Relaxed structures from a DFT study of an O vacancy near the interface of amorphous ZrO2 on amorphous Al2O3

They can include metastable forms and reference structures, such as a clean host or a free molecule. Learned potentials proposed many of the starting structures, and made any amorphous part.

A periodic cell (Al52O157Zr40, charge +1, net moment 1 μB), relaxed in HSE06:
249
Lattice="11 0 0 0 11 0 0 0 23.5601" pbc="T T T"
O 0.755 4.498 0.195
Zr 0.045 6.533 0.21
Zr 4.648 2.175 0.432
Zr 1.091 9.451 0.404
O 3.856 5.337 0.531
O 7.083 7.237 0.478
O 2.296 0.11 0.587
O 9.646 3.059 0.558
Zr 8.128 1.773 0.776
O 9.993 8.209 1.034
Zr 8.016 8.889 1.029
Zr 4.45 9.959 1.077
O 8.541 10.907 1.337
O 1.406 7.597 1.512
O 4.343 7.659 1.503
O 7.421 4.965 1.588
O 0.902 1.915 1.725
O 6.271 9.763 1.761
O 4.308 0.965 2.002
O 4.993 3.588 2.036
Zr 5.348 5.666 1.992
O 10.234 5.766 2.121
Zr 0.049 3.788 2.213
O 0.61 9.926 2.346
O 6.882 1.563 2.433
O 3.212 9.751 2.689
Zr 2.068 0.514 2.782
Zr 10.655 8.072 3.004
O 8.499 8.926 3.095
Zr 2.996 7.794 3.299
O 1.533 4.182 3.396
Zr 8.342 5.312 3.364
O 6.671 6.631 3.41
Zr 7.38 10.77 3.391
O 3.895 5.983 3.458
Zr 5.23 2.308 3.586
O 9.52 3.573 3.575
O 9.11 0.706 4.009
O 3.273 1.634 4.058
O 1.239 7.021 4.051
O 6.989 3.882 4.187
O 9.45 6.91 4.351
O 6.097 9.499 4.431
O 1.184 0.43 4.727
O 4.503 3.813 4.757
Zr 2.759 4.789 4.817
Zr 7.527 7.917 4.833
O 6.63 1.314 4.925
O 10.906 8.964 4.89
Zr 8.387 2.458 4.969
O 3.542 8.309 5.137
Zr 10.263 10.809 5.388
O 8.457 9.691 5.644
O 7.617 5.962 5.733
Zr 2.542 1.344 5.949
Zr 0.235 7.131 5.896
Zr 5.979 4.66 6.022
O 1.961 3.272 6.125
Zr 4.888 9.371 6.149
O 4.326 0.354 6.237
O 9.987 1.782 6.192
O 1.855 5.879 6.318
O 7.931 3.514 6.628
O 6.55 8.238 6.605
O 10.437 5.451 6.674
O 4.297 5.694 6.707
O 5.119 3.077 7.085
O 1.175 8.187 7.362
Zr 8.588 5.304 7.537
O 10.126 10.437 7.461
O 1.746 0.513 7.622
Zr 5.82 1.271 7.633
Zr 7.918 9.517 7.617
O 7.845 0.745 7.716
Zr 1.02 4.178 7.763
Zr 3.007 6.873 7.84
O 8.986 7.631 7.865
O 6.513 5.109 8.034
O 3.801 8.731 7.964
O 5.92 10.198 7.977
Zr 9.617 1.583 8.22
O 10.097 3.666 8.426
Zr 0.807 9.855 8.479
O 2.896 3.401 8.799
O 4.112 0.877 8.906
Zr 4.963 4.2 8.894
O 1.504 5.783 8.851
O 6.139 2.449 9.289
O 4.184 6.064 9.44
O 10.995 0.704 9.549
O 8.76 5.632 9.54
Zr 2.209 1.602 9.58
O 8.475 9.537 9.628
Zr 4.372 9.96 9.596
Zr 9.402 7.605 9.927
O 0.113 8.74 10.048
O 2.253 10.377 9.962
O 8.963 2.183 10.105
O 5.828 8.501 10.197
O 2.423 7.615 10.298
O 0.84 3.946 10.613
Zr 9.567 4.041 10.606
O 5.774 10.987 10.779
Zr 1.598 5.893 10.93
O 5.43 4.102 11.023
Zr 5.552 1.944 11.129
Zr 4.52 7.235 11.098
O 10.56 6.234 11.195
Zr 7.271 9.708 11.243
O 3.603 1.836 11.321
Zr 10.164 0.901 11.468
O 8.362 7.896 11.607
O 3.793 9.121 11.594
Zr 1.66 9.156 11.614
O 1.263 1.514 11.668
O 8.196 0.426 11.969
O 8.185 4.484 12.103
O 10.196 2.807 12.229
Al 6.454 4.803 12.245
O 3.199 5.992 12.241
O 6.137 6.553 12.23
Al 0.901 3.253 12.27
O 10.96 10.171 12.315
Al 2.716 1.337 12.824
O 6.441 2.218 12.928
O 1.14 7.452 12.876
Al 10.668 6.382 12.978
O 0.679 4.901 13.126
Al 7.476 7.389 13.133
O 6.949 9.149 13.199
O 2.117 10.564 13.362
Al 8.083 1.415 13.516
O 2.167 2.969 13.511
O 4.23 0.748 13.721
O 9.029 6.366 13.718
O 9.809 0.825 13.836
Al 2.777 6.646 13.867
O 6.565 4.668 14.03
Al 8.338 4.604 14.14
Al 0.299 10.755 14.068
O 3.482 8.263 14.223
Al 5.591 1.617 14.387
O 8.628 2.888 14.437
Al 3.588 10.104 14.394
O 6.99 0.544 14.7
O 4.354 5.945 14.69
Al 1.5 4.117 14.823
Al 6.848 9.773 14.847
O 6.741 7.358 14.923
O 0.831 1.249 15.08
Al 10.201 2.18 15.073
O 1.895 5.869 15.246
Al 4.889 7.623 15.218
Al 5.378 4.686 15.318
O 10.804 3.901 15.443
O 5.172 9.572 15.415
O 10.813 9.678 15.382
O 5.181 2.883 15.558
O 8.213 9.225 15.825
O 3.075 10.872 15.918
O 8.394 5.242 15.969
Al 8.182 7.344 16.074
Al 2.166 1.38 16.215
O 2.348 3.231 16.163
O 9.966 7.117 16.354
O 9.595 1.266 16.47
Al 9.306 10.463 16.544
Al 10.198 5.212 16.617
Al 0.039 8.496 16.682
O 4.339 7.434 16.875
Al 2.176 6.259 17.001
O 5.822 4.928 17.067
Al 4.339 10.343 17.161
Al 5.466 2.458 17.324
O 1.6 7.938 17.349
O 5.259 0.788 17.433
O 7.21 2.888 17.538
Al 7.609 4.697 17.52
O 0.651 5.532 17.571
Al 8.479 1.698 17.733
O 7.369 7.167 17.676
O 8.007 0.014 17.796
O 10.341 9.737 17.805
O 2.418 1.566 17.925
Al 2.485 3.405 17.967
Al 5.633 7.66 18.012
O 9.527 4.377 18.099
O 3.138 5.211 18.055
O 5.55 9.39 18.181
O 2.965 10.087 18.381
O 4.343 3.198 18.563
Al 4.84 5.012 18.617
Al 2.13 8.669 18.887
Al 6.902 10.249 18.889
O 1.124 3.575 19.153
O 9.118 2.055 19.304
Al 0.096 5.079 19.263
O 7.594 5.137 19.27
O 5.292 6.6 19.35
Al 2.64 0.525 19.433
Al 8.035 6.962 19.447
Al 10.673 10.389 19.423
O 9.768 6.813 19.673
O 7.685 8.852 19.665
O 0.826 0.646 19.755
Al 8.775 3.827 19.771
O 0.655 8.983 19.835
O 3.007 7.924 20.209
O 6.673 0.415 20.27
O 1.107 6.214 20.262
Al 0.955 2.327 20.401
O 5.286 4.434 20.426
O 2.711 2.015 20.454
Al 3.932 3.225 20.586
Al 0.014 7.556 20.638
O 9.429 10.784 20.573
Al 8.238 1.271 20.686
O 10.213 4.196 20.763
O 3.694 10.641 20.767
O 7.76 3.008 20.993
Al 5.76 6.063 21.118
Al 2.679 6.309 21.065
O 7.278 6.982 21.144
Al 5.239 0.279 21.43
O 2.949 4.527 21.391
Al 7.235 8.713 21.368
Al 3.938 8.905 21.383
O 5.013 2.215 21.602
O 5.641 9.365 21.641
Al 6.34 3.443 21.826
O 4.366 6.926 21.911
O 0.453 2.408 22.133
O 0.111 8.045 22.348
Al 9.495 10.637 22.329
O 8.459 1.041 22.459
O 6.431 5.058 22.519
Al 10.34 3.835 22.592
O 8.37 9.3 22.574
O 2.026 6.378 22.792
O 9.423 5.479 22.984
O 3.167 8.869 23.104
O 0.039 10.928 23.086
O 5.06 0.301 23.221
Al 2.515 4.518 23.159
Al 1.263 1.519 23.524
O 2.776 2.744 23.482
O 6.552 2.691 23.481
Al 7.731 5.695 23.515
Al 3.536 7.063 23.555

A periodic cell (Al52O157Zr40, charge +1, net moment 1 μB), relaxed in HSE06:
249
Lattice="11 0 0 0 11 0 0 0 23.5601" pbc="T T T"
O 0.746 4.508 0.159
Zr 0.022 6.521 0.227
Zr 1.163 9.474 0.268
Zr 4.644 2.211 0.413
O 2.338 0.154 0.479
O 9.628 3.058 0.538
O 3.879 5.357 0.509
O 6.951 7.196 0.498
Zr 8.123 1.781 0.772
Zr 7.921 8.854 1.036
Zr 4.441 9.996 1.044
O 9.806 8.051 1.064
O 8.504 10.907 1.375
O 1.325 7.678 1.451
O 4.316 7.703 1.47
O 0.894 1.936 1.628
O 7.443 4.967 1.575
O 6.227 9.762 1.795
Zr 5.402 5.723 1.942
O 4.345 0.997 1.973
O 5.017 3.613 2.033
O 10.22 5.664 2.095
Zr 0.019 3.766 2.218
O 0.554 10.005 2.187
O 6.962 1.617 2.546
O 3.146 9.786 2.614
Zr 2.023 0.573 2.701
Zr 10.656 8.272 2.924
O 8.489 9.004 3.104
Zr 2.986 7.838 3.245
O 1.561 4.196 3.33
Zr 8.37 5.351 3.339
O 3.905 6.022 3.405
O 6.711 6.686 3.363
Zr 7.44 10.794 3.378
Zr 5.225 2.32 3.577
O 9.525 3.573 3.624
O 1.185 7.154 3.932
O 3.28 1.597 4.036
O 7.024 3.966 4.216
O 9.028 0.698 4.298
O 9.462 7 4.303
O 1.016 0.685 4.465
O 6.163 9.627 4.497
Zr 2.809 4.814 4.722
O 4.521 3.805 4.759
O 10.99 9.112 4.836
Zr 7.537 7.968 4.873
O 6.497 1.516 5.143
Zr 8.361 2.531 5.069
O 3.531 8.372 5.07
Zr 10.397 10.865 5.588
Zr 0.142 7.209 5.743
O 7.554 6.051 5.751
O 8.625 9.504 5.777
Zr 2.448 1.314 5.867
Zr 5.941 4.722 6.01
O 1.984 3.284 6.053
O 1.683 5.877 6.093
O 4.245 0.375 6.223
Zr 4.848 9.405 6.152
O 10.089 2.021 6.31
O 10.227 5.492 6.488
O 4.183 5.827 6.474
O 6.501 8.306 6.636
O 7.796 3.578 6.704
O 1.32 0.001 6.885
O 4.99 3.208 7.188
Zr 0.64 4.243 7.257
O 1.077 8.089 7.344
Zr 5.815 1.352 7.437
O 7.826 0.799 7.584
Zr 8.451 5.418 7.634
O 9.971 10.479 7.642
Zr 2.907 6.864 7.674
Zr 7.885 9.545 7.677
O 3.747 8.71 7.93
O 6.414 5.282 8.011
O 8.906 7.559 7.97
O 5.846 10.32 7.969
Zr 9.567 1.635 8.274
O 9.991 3.8 8.451
O 1.513 5.498 8.531
Zr 0.759 9.831 8.464
O 3.839 0.951 8.81
Zr 5.08 4.153 9.014
O 6.117 2.332 9.266
O 4.084 6.014 9.423
O 0.118 0.845 9.503
Zr 4.296 10.023 9.53
O 3.156 3.602 9.617
O 8.582 5.609 9.652
O 8.434 9.532 9.666
Zr 2.227 1.708 9.849
O 2.18 10.365 9.864
Zr 9.392 7.525 10.013
O 0.063 8.709 10.039
O 8.976 2.182 10.124
O 5.78 8.511 10.153
O 2.303 7.396 10.261
Zr 2.172 5.333 10.466
O 0.838 3.781 10.693
Zr 9.608 4.104 10.656
O 5.713 10.968 10.737
O 5.57 4.042 11.068
O 10.583 6.104 11.144
Zr 4.49 7.271 11.073
Zr 5.613 1.904 11.184
Zr 7.224 9.696 11.253
Zr 10.168 0.877 11.479
O 3.665 1.675 11.454
O 3.671 9.082 11.459
Zr 1.559 8.94 11.574
O 8.361 7.917 11.651
O 1.269 1.456 11.791
O 8.166 0.422 11.963
O 8.226 4.462 12.158
O 3.228 5.921 12.19
O 6.139 6.565 12.216
O 10.171 2.75 12.263
Al 6.506 4.833 12.29
O 10.95 10.127 12.279
Al 0.871 3.211 12.4
Al 2.717 1.249 12.944
Al 10.758 6.298 12.906
O 6.444 2.155 12.993
O 1.133 7.466 13.026
Al 7.495 7.376 13.157
O 6.902 9.134 13.21
O 0.641 4.798 13.27
O 2.107 10.482 13.405
Al 8.097 1.377 13.551
O 2.208 2.927 13.565
O 9.073 6.346 13.707
O 4.236 0.664 13.821
O 9.818 0.77 13.835
Al 2.744 6.595 13.815
O 6.605 4.649 14.057
Al 0.312 10.688 14.055
Al 8.389 4.584 14.152
O 3.54 8.2 14.158
Al 5.601 1.544 14.448
Al 3.566 10.028 14.442
O 8.652 2.853 14.466
O 7.016 0.49 14.747
O 4.367 5.877 14.662
Al 1.504 4.094 14.872
O 6.751 7.328 14.926
Al 6.832 9.72 14.877
O 0.844 1.206 15.077
Al 10.218 2.136 15.098
Al 4.889 7.546 15.197
Al 5.388 4.635 15.318
O 1.939 5.836 15.27
O 10.798 9.652 15.394
O 10.822 3.831 15.538
O 5.159 9.516 15.462
O 5.202 2.838 15.587
O 8.212 9.179 15.838
O 8.415 5.221 15.983
O 3.047 10.81 15.962
Al 8.2 7.301 16.076
Al 2.162 1.34 16.238
O 2.369 3.19 16.187
O 9.974 7.087 16.384
O 9.612 1.219 16.486
Al 9.313 10.42 16.541
Al 10.223 5.192 16.637
Al 0.045 8.464 16.682
O 4.319 7.359 16.86
Al 2.224 6.251 17.008
O 5.83 4.893 17.073
Al 4.332 10.31 17.18
O 1.612 7.928 17.35
Al 5.482 2.423 17.35
O 5.272 0.747 17.457
Al 7.617 4.681 17.526
O 7.228 2.862 17.563
O 0.679 5.531 17.587
Al 8.494 1.664 17.741
O 7.362 7.134 17.672
O 10.345 9.704 17.815
O 8.009 10.984 17.8
O 2.418 1.541 17.948
Al 2.49 3.384 17.977
Al 5.622 7.618 17.99
O 9.543 4.378 18.126
O 3.148 5.181 18.085
O 5.53 9.343 18.193
O 2.963 10.07 18.409
O 4.351 3.162 18.581
Al 4.852 4.98 18.622
Al 2.111 8.659 18.888
Al 6.88 10.233 18.875
O 1.123 3.562 19.154
O 9.137 2.031 19.312
Al 0.101 5.07 19.263
O 7.592 5.12 19.28
O 5.3 6.576 19.345
Al 2.637 0.51 19.449
Al 8.026 6.952 19.444
Al 10.663 10.368 19.426
O 9.754 6.827 19.687
O 7.669 8.839 19.658
O 0.816 0.625 19.763
Al 8.781 3.812 19.77
O 0.654 8.975 19.86
O 3.009 7.911 20.19
O 6.672 0.406 20.262
O 1.089 6.212 20.283
Al 0.941 2.311 20.384
O 5.294 4.414 20.426
O 2.698 2.003 20.477
Al 3.923 3.215 20.586
O 9.41 10.748 20.578
Al 8.241 1.249 20.687
Al 10.996 7.553 20.655
O 10.208 4.202 20.761
O 3.706 10.64 20.769
O 7.771 2.987 20.997
Al 2.676 6.308 21.047
Al 5.765 6.048 21.104
O 7.279 6.974 21.157
Al 3.958 8.898 21.343
Al 5.249 0.28 21.428
O 2.954 4.537 21.377
Al 7.23 8.707 21.356
O 5.013 2.213 21.604
O 5.645 9.366 21.644
Al 6.344 3.435 21.809
O 4.381 6.933 21.885
O 0.435 2.413 22.106
Al 9.478 10.605 22.331
O 0.094 8.071 22.371
O 8.446 1.012 22.47
O 6.426 5.043 22.51
Al 10.335 3.846 22.577
O 8.333 9.283 22.605
O 2.036 6.4 22.787
O 9.405 5.49 22.963
O 0.04 10.918 23.032
Al 2.514 4.55 23.145
O 3.177 8.881 23.055
O 5.106 0.324 23.217
Al 1.289 1.553 23.455
O 6.56 2.695 23.487
O 2.781 2.781 23.453
Al 7.72 5.701 23.494
Al 3.564 7.071 23.515

A periodic cell (Al52O157Zr40), relaxed in HSE06:
249
Lattice="11 0 0 0 11 0 0 0 23.5601" pbc="T T T"
Al 3.529 7.069 0.001
O 0.758 4.503 0.187
Zr 0.046 6.541 0.209
Zr 4.65 2.179 0.443
O 7.098 7.252 0.449
Zr 1.093 9.462 0.413
O 3.851 5.342 0.531
O 2.301 0.116 0.583
O 9.65 3.062 0.557
Zr 8.128 1.779 0.779
O 9.996 8.22 1.03
Zr 8.018 8.898 1.028
Zr 4.45 9.96 1.081
O 8.557 10.914 1.305
O 1.415 7.606 1.481
O 4.348 7.662 1.503
O 7.418 4.974 1.586
O 0.913 1.924 1.727
O 6.274 9.773 1.757
O 4.294 0.969 2.006
O 4.989 3.586 2.037
Zr 5.341 5.664 2.006
O 10.243 5.77 2.107
Zr 0.056 3.8 2.218
O 0.612 9.94 2.342
O 6.869 1.553 2.413
O 3.209 9.754 2.686
Zr 2.082 0.529 2.796
Zr 10.658 8.085 3.005
O 8.497 8.942 3.086
Zr 3.006 7.799 3.316
O 1.541 4.19 3.394
Zr 8.339 5.322 3.373
O 6.668 6.644 3.396
Zr 7.384 10.774 3.404
O 3.899 5.984 3.464
Zr 5.237 2.304 3.599
O 9.529 3.584 3.571
O 9.12 0.713 3.99
O 1.234 7.051 4.015
O 3.293 1.621 4.089
O 6.999 3.881 4.171
O 9.442 6.923 4.323
O 6.097 9.505 4.431
O 1.189 0.445 4.721
O 4.529 3.822 4.753
Zr 2.769 4.771 4.834
Zr 7.53 7.928 4.833
O 6.65 1.314 4.906
O 10.909 8.97 4.888
Zr 8.41 2.462 4.97
O 3.562 8.322 5.137
Zr 10.272 10.816 5.383
O 8.459 9.708 5.622
O 7.623 5.972 5.708
Zr 0.251 7.124 5.897
Zr 2.538 1.329 5.992
Zr 6.01 4.652 6.026
O 1.988 3.272 6.117
O 4.356 0.36 6.249
O 10.003 1.79 6.172
Zr 4.899 9.38 6.175
O 1.901 5.938 6.261
O 7.937 3.537 6.602
O 10.435 5.462 6.623
O 6.574 8.258 6.61
O 4.306 5.642 6.755
O 5.152 3.064 7.08
O 1.179 8.15 7.385
O 10.14 10.422 7.44
Zr 8.625 5.314 7.539
O 1.829 0.322 7.592
Zr 7.948 9.555 7.615
O 7.884 0.759 7.702
Zr 5.861 1.272 7.654
Zr 1.071 4.05 7.833
Zr 3.001 6.857 7.842
O 9.012 7.642 7.87
O 6.542 5.112 8.028
O 3.83 8.71 7.968
O 5.944 10.202 8
Zr 9.727 1.626 8.236
O 10.039 3.73 8.426
Zr 0.793 9.816 8.491
O 2.921 3.406 8.8
O 4.127 0.878 8.925
Zr 4.973 4.213 8.876
O 1.523 5.751 8.854
O 6.156 2.458 9.299
O 4.199 6.065 9.447
Zr 2.156 1.573 9.538
O 10.996 0.616 9.562
O 8.738 5.647 9.556
O 8.478 9.537 9.637
Zr 4.362 9.963 9.601
Zr 9.393 7.603 9.936
O 2.252 10.348 9.98
O 9.019 2.172 10.107
O 0.121 8.68 10.085
O 5.825 8.504 10.213
O 2.441 7.612 10.292
O 0.829 3.949 10.616
Zr 9.569 4.057 10.604
O 5.757 10.983 10.809
Zr 1.594 5.896 10.909
O 5.425 4.11 11.019
Zr 5.51 1.948 11.115
Zr 4.518 7.231 11.1
O 10.549 6.206 11.207
Zr 7.264 9.71 11.244
O 3.578 1.864 11.334
Zr 10.161 0.899 11.47
O 8.359 7.901 11.623
O 3.787 9.109 11.622
Zr 1.657 9.153 11.617
O 1.239 1.509 11.671
O 8.191 0.428 11.97
O 8.179 4.484 12.115
O 10.184 2.813 12.243
Al 6.446 4.8 12.242
O 3.186 5.989 12.241
O 6.133 6.55 12.24
Al 0.891 3.249 12.27
O 10.95 10.161 12.325
Al 2.702 1.336 12.815
O 6.425 2.216 12.917
O 1.133 7.443 12.89
Al 10.665 6.372 12.982
O 0.67 4.89 13.149
Al 7.468 7.391 13.135
O 6.937 9.15 13.206
O 2.104 10.565 13.369
Al 8.07 1.419 13.508
O 2.151 2.959 13.518
O 4.217 0.745 13.722
O 9.024 6.366 13.728
O 9.795 0.821 13.842
Al 2.754 6.649 13.861
O 6.554 4.663 14.032
Al 8.329 4.601 14.127
Al 0.288 10.751 14.067
O 3.464 8.262 14.239
Al 5.578 1.62 14.373
O 8.612 2.886 14.443
Al 3.576 10.104 14.391
O 6.977 0.548 14.699
O 4.34 5.943 14.692
Al 1.484 4.117 14.817
Al 6.837 9.778 14.847
O 6.729 7.354 14.927
O 0.817 1.244 15.087
Al 10.188 2.177 15.07
Al 4.876 7.62 15.218
Al 5.366 4.684 15.314
O 1.884 5.869 15.25
O 5.163 9.572 15.421
O 10.802 9.678 15.389
O 10.792 3.894 15.453
O 5.17 2.88 15.556
O 8.203 9.225 15.824
O 3.068 10.873 15.919
O 8.385 5.243 15.971
Al 8.174 7.34 16.07
Al 2.158 1.381 16.21
O 2.337 3.233 16.162
O 9.957 7.117 16.36
O 9.586 1.264 16.471
Al 9.3 10.463 16.541
Al 10.189 5.209 16.617
Al 0.029 8.496 16.687
O 4.331 7.434 16.878
Al 2.166 6.257 17
O 5.814 4.927 17.064
Al 4.335 10.341 17.156
Al 5.458 2.455 17.32
O 5.249 0.786 17.443
O 1.591 7.938 17.351
O 7.201 2.885 17.537
Al 7.6 4.694 17.516
O 0.642 5.532 17.572
Al 8.471 1.696 17.732
O 7.362 7.172 17.675
O 7.997 0.014 17.793
O 10.331 9.739 17.809
O 2.413 1.566 17.922
Al 2.479 3.405 17.964
Al 5.626 7.66 18.01
O 9.521 4.372 18.098
O 3.13 5.212 18.053
O 5.545 9.389 18.183
O 2.96 10.086 18.379
O 4.337 3.199 18.559
Al 4.833 5.013 18.615
Al 2.126 8.669 18.887
Al 6.896 10.249 18.89
O 1.119 3.574 19.152
O 9.115 2.054 19.299
Al 0.091 5.079 19.263
O 7.589 5.139 19.263
O 5.284 6.6 19.347
Al 2.64 0.525 19.43
Al 8.032 6.965 19.441
Al 10.668 10.39 19.427
O 9.766 6.811 19.667
O 7.688 8.857 19.664
O 0.825 0.646 19.754
Al 8.77 3.828 19.767
O 0.65 8.983 19.831
O 3.004 7.928 20.208
O 6.67 0.416 20.268
O 1.106 6.216 20.256
O 2.709 2.016 20.449
Al 0.954 2.327 20.402
O 5.281 4.436 20.421
Al 3.93 3.226 20.586
Al 0.009 7.555 20.636
O 9.428 10.79 20.577
Al 8.235 1.273 20.683
O 10.209 4.195 20.76
O 3.694 10.643 20.765
O 7.748 3.01 20.978
Al 5.757 6.064 21.116
Al 2.677 6.312 21.064
O 7.273 6.984 21.131
Al 5.237 0.282 21.433
O 2.946 4.528 21.386
Al 7.237 8.713 21.368
Al 3.938 8.906 21.385
O 5.013 2.216 21.595
O 5.641 9.368 21.633
Al 6.338 3.444 21.825
O 4.365 6.928 21.91
O 0.457 2.414 22.132
O 0.102 8.044 22.339
Al 9.49 10.65 22.339
O 8.459 1.058 22.452
O 6.434 5.061 22.511
Al 10.342 3.84 22.596
O 8.369 9.31 22.567
O 2.026 6.381 22.783
O 9.421 5.478 22.978
O 3.173 8.873 23.101
O 0.042 10.938 23.08
O 5.061 0.305 23.222
Al 2.516 4.522 23.157
Al 1.266 1.524 23.529
O 2.782 2.749 23.477
O 6.551 2.695 23.476
Al 7.732 5.697 23.517

A periodic cell (Al52O157Zr40), relaxed in HSE06:
249
Lattice="11 0 0 0 11 0 0 0 23.5601" pbc="T T T"
Al 3.283 7.124 0.102
O 0.715 4.503 0.18
Zr 0.022 6.549 0.184
Zr 4.627 2.203 0.411
Zr 1.108 9.459 0.387
O 9.611 3.075 0.533
O 7.131 7.276 0.463
O 2.294 0.144 0.579
O 3.729 5.399 0.57
Zr 8.13 1.779 0.804
O 10.094 8.271 1.062
Zr 8.049 8.915 1.054
Zr 4.489 9.96 1.069
O 1.657 7.557 1.277
O 8.589 10.934 1.405
O 4.375 7.729 1.458
O 7.406 5.005 1.585
O 0.872 1.951 1.684
O 6.318 9.797 1.758
Zr 5.32 5.742 1.925
O 4.357 1.021 1.985
O 4.99 3.627 2
O 10.226 5.835 2.114
Zr 0.021 3.815 2.197
O 0.726 9.838 2.369
O 6.965 1.597 2.565
O 3.296 9.826 2.699
Zr 2.081 0.574 2.751
Zr 10.638 8.104 3.074
O 8.507 8.943 3.114
O 1.543 4.254 3.292
Zr 2.98 7.884 3.275
Zr 8.293 5.351 3.371
O 3.905 6.071 3.404
O 6.658 6.696 3.384
Zr 7.448 10.779 3.443
O 9.485 3.6 3.549
Zr 5.209 2.35 3.57
O 1.226 7.134 3.921
O 3.297 1.606 4.076
O 9.097 0.725 4.175
O 6.975 3.937 4.19
O 9.402 6.96 4.39
O 1.036 0.68 4.492
O 6.096 9.564 4.46
O 4.477 3.86 4.712
Zr 2.742 4.908 4.722
Zr 7.489 7.958 4.88
Zr 8.379 2.503 5.002
O 10.895 8.984 4.987
O 6.532 1.437 5.106
O 3.511 8.356 5.149
Zr 10.41 10.858 5.535
O 7.526 6.012 5.724
O 8.495 9.688 5.651
Zr 2.426 1.349 5.944
O 1.997 3.341 5.943
Zr 5.9 4.717 5.984
Zr 10.933 7.14 6.047
O 4.237 0.396 6.228
O 10.02 1.954 6.234
O 1.636 5.927 6.15
Zr 4.83 9.43 6.154
O 10.233 5.163 6.297
O 4.167 5.835 6.471
O 7.72 3.509 6.65
O 6.552 8.353 6.669
O 1.321 10.944 6.871
O 4.934 3.222 7.168
Zr 0.721 4.162 7.3
Zr 5.828 1.413 7.412
O 1.15 8.103 7.408
Zr 8.51 5.282 7.541
O 7.842 0.857 7.626
Zr 7.849 9.777 7.579
O 9.962 10.466 7.595
Zr 2.904 6.897 7.658
O 9.442 7.292 7.65
O 5.843 10.39 7.944
O 6.44 5.259 7.981
O 3.798 8.727 7.956
Zr 9.737 1.661 8.263
O 9.951 3.806 8.432
Zr 0.762 9.826 8.455
O 1.492 5.542 8.555
O 3.837 0.968 8.801
Zr 5.083 4.189 8.997
O 6.115 2.37 9.24
O 4.09 6.037 9.428
O 0.113 0.75 9.535
O 8.372 9.285 9.484
Zr 4.299 10.049 9.535
O 3.153 3.624 9.601
O 8.576 5.619 9.572
Zr 2.192 1.715 9.762
O 2.19 10.357 9.846
Zr 9.451 7.457 9.924
O 0.063 8.694 10.045
O 9.036 2.165 10.109
O 5.764 8.52 10.168
O 2.32 7.406 10.311
Zr 2.184 5.323 10.453
Zr 9.598 4.097 10.631
O 0.827 3.786 10.671
O 5.781 10.975 10.692
Zr 5.604 1.908 11.15
O 5.563 4.05 11.055
O 10.579 6.086 11.123
Zr 4.467 7.292 11.084
Zr 7.264 9.64 11.179
O 3.681 1.673 11.432
Zr 10.191 0.886 11.482
O 3.677 9.123 11.471
O 8.427 7.888 11.594
Zr 1.565 8.954 11.571
O 1.278 1.47 11.764
O 8.207 0.366 11.917
O 8.216 4.461 12.121
O 3.244 5.91 12.198
O 6.158 6.575 12.194
O 10.173 2.768 12.263
Al 6.5 4.844 12.265
O 10.957 10.125 12.284
Al 0.877 3.214 12.379
Al 2.729 1.252 12.908
Al 10.768 6.293 12.883
O 6.46 2.126 12.957
O 1.133 7.464 13.021
Al 7.537 7.366 13.109
O 6.947 9.12 13.149
O 0.662 4.801 13.252
O 2.109 10.494 13.395
Al 8.1 1.352 13.512
O 2.203 2.914 13.558
O 9.086 6.325 13.68
O 4.238 0.665 13.811
O 9.822 0.77 13.824
Al 2.743 6.592 13.807
O 6.609 4.652 14.031
Al 8.391 4.571 14.125
O 3.538 8.199 14.146
Al 0.318 10.687 14.054
Al 5.615 1.534 14.426
O 8.639 2.84 14.443
Al 3.57 10.03 14.422
O 7.025 0.465 14.708
O 4.379 5.889 14.665
Al 6.846 9.69 14.829
Al 1.506 4.083 14.86
O 6.769 7.349 14.899
O 0.832 1.197 15.092
Al 10.206 2.13 15.088
Al 4.897 7.557 15.189
Al 5.4 4.641 15.301
O 1.948 5.823 15.261
O 5.172 9.511 15.425
O 10.8 9.645 15.387
O 5.212 2.849 15.547
O 10.814 3.827 15.511
O 8.217 9.181 15.825
O 3.041 10.789 15.948
O 8.41 5.217 15.967
Al 8.193 7.31 16.08
Al 2.168 1.327 16.232
O 2.368 3.179 16.183
O 9.969 7.084 16.38
O 9.588 1.217 16.478
Al 9.307 10.418 16.538
Al 10.216 5.184 16.618
Al 0.046 8.461 16.678
O 4.336 7.384 16.857
Al 2.217 6.234 17
O 5.833 4.888 17.062
Al 4.341 10.308 17.162
Al 5.475 2.438 17.315
O 1.611 7.912 17.342
O 5.254 0.767 17.373
O 7.222 2.851 17.53
Al 7.622 4.659 17.507
O 0.68 5.499 17.557
Al 8.475 1.65 17.742
O 7.355 7.154 17.675
O 10.347 9.707 17.807
O 8.01 10.966 17.817
O 2.44 1.53 17.943
Al 2.504 3.373 17.974
Al 5.618 7.637 18.005
O 9.546 4.364 18.11
O 3.162 5.175 18.07
O 5.551 9.368 18.192
O 2.974 10.06 18.394
O 4.372 3.166 18.584
Al 4.87 4.986 18.629
Al 2.125 8.647 18.88
Al 6.912 10.205 18.918
O 1.133 3.54 19.151
Al 0.11 5.045 19.238
O 9.094 2.046 19.313
O 7.584 5.105 19.251
Al 2.656 0.491 19.448
O 5.294 6.586 19.359
Al 10.675 10.369 19.42
Al 8.001 6.93 19.458
O 9.734 6.81 19.674
O 7.668 8.813 19.71
O 0.834 0.621 19.762
Al 8.778 3.821 19.773
O 0.656 8.967 19.832
O 1.11 6.216 20.191
O 3.019 7.91 20.184
O 6.673 0.402 20.276
Al 0.972 2.301 20.401
O 5.304 4.428 20.448
O 2.724 1.989 20.468
Al 3.945 3.208 20.585
Al 0 7.533 20.613
O 9.426 10.78 20.565
Al 8.23 1.268 20.707
O 10.216 4.207 20.752
O 3.715 10.615 20.766
O 7.783 3.021 21.035
Al 2.675 6.299 21.028
Al 5.694 6.069 21.172
O 7.251 6.933 21.176
Al 5.245 0.256 21.441
O 2.957 4.514 21.363
Al 7.233 8.667 21.418
Al 3.941 8.861 21.397
O 5.029 2.212 21.607
O 5.645 9.343 21.678
Al 6.345 3.449 21.848
O 4.301 6.938 21.945
O 0.437 2.411 22.115
O 0.054 8.043 22.317
Al 9.506 10.629 22.316
O 8.45 1.017 22.48
Al 10.323 3.843 22.574
O 6.36 5.057 22.588
O 8.383 9.299 22.594
O 1.936 6.337 22.684
O 9.402 5.487 22.963
Al 2.476 4.536 23.13
O 3.116 8.914 23.072
O 0.041 10.939 23.073
O 5.067 0.313 23.22
Al 1.251 1.535 23.508
O 6.557 2.678 23.504
O 2.757 2.766 23.455
Al 7.72 5.71 23.506
